Relaxed crystal structures

Nb5Se8 (C2/m), relaxed in r2SCAN+rVV10:
{"group": "C2/m", "cell": {"a": 26.667, "b": 3.436, "c": 6.04, "beta": 102.37}, "sites": [["Nb", "2a", 0, 0, 0], ["Nb", "4i", 0.1287, 0, 0.1249], ["Nb", "4i", 0.3713, 0, 0.3605], ["Se", "4i", 0.0633, 0, 0.7317], ["Se", "4i", 0.1929, 0, 0.8607], ["Se", "4i", 0.3087, 0, 0.6416], ["Se", "4i", 0.4362, 0, 0.7547]]}

Nb2Se (P4/nmm), relaxed in r2SCAN+rVV10:
{"group": "P4/nmm", "origin": 2, "cell": {"a": 3.389, "c": 9.931}, "sites": [["Nb", "2c", 0.25, 0.25, 0.076], ["Nb", "2c", 0.25, 0.25, 0.7565], ["Se", "2c", 0.25, 0.25, 0.3606]]}

Nb2Se (P4/ncc), relaxed in r2SCAN+rVV10:
{"group": "P4/ncc", "origin": 2, "cell": {"a": 7.571, "c": 20.784}, "sites": [["Nb", "4c", 0.25, 0.25, 0.0372], ["Nb", "16g", 0.4501, 0.6501, 0.036], ["Nb", "4c", 0.25, 0.25, 0.8853], ["Nb", "16g", 0.451, 0.6504, 0.8837], ["Se", "4c", 0.25, 0.25, 0.175], ["Se", "16g", 0.4505, 0.651, 0.172]]}

Nb2Se3 (P63/mmc), relaxed in r2SCAN+rVV10:
{"group": "P6_3/mmc", "cell": {"a": 3.425, "c": 19.918}, "sites": [["Nb", "4e", 0, 0, 0.1625], ["Se", "2c", "1/3", "2/3", 0.25], ["Se", "4f", "1/3", "2/3", 0.0785]]}

Nb2Se3 (P-62c), relaxed in r2SCAN+rVV10:
{"group": "P-62c", "cell": {"a": 9.054, "c": 20.457}, "sites": [["Nb", "4e", 0, 0, 0.1651], ["Nb", "12i", 0.1423, 0.4291, 0.1649], ["Nb", "12i", 0.8574, 0.5715, 0.1647], ["Se", "2c", "1/3", "2/3", 0.25], ["Se", "6h", 0.4765, 0.0958, 0.25], ["Se", "6h", 0.1904, 0.2386, 0.25], ["Se", "4f", "1/3", "2/3", 0.0826], ["Se", "12i", 0.4763, 0.0958, 0.0827], ["Se", "12i", 0.1895, 0.2389, 0.0834]]}
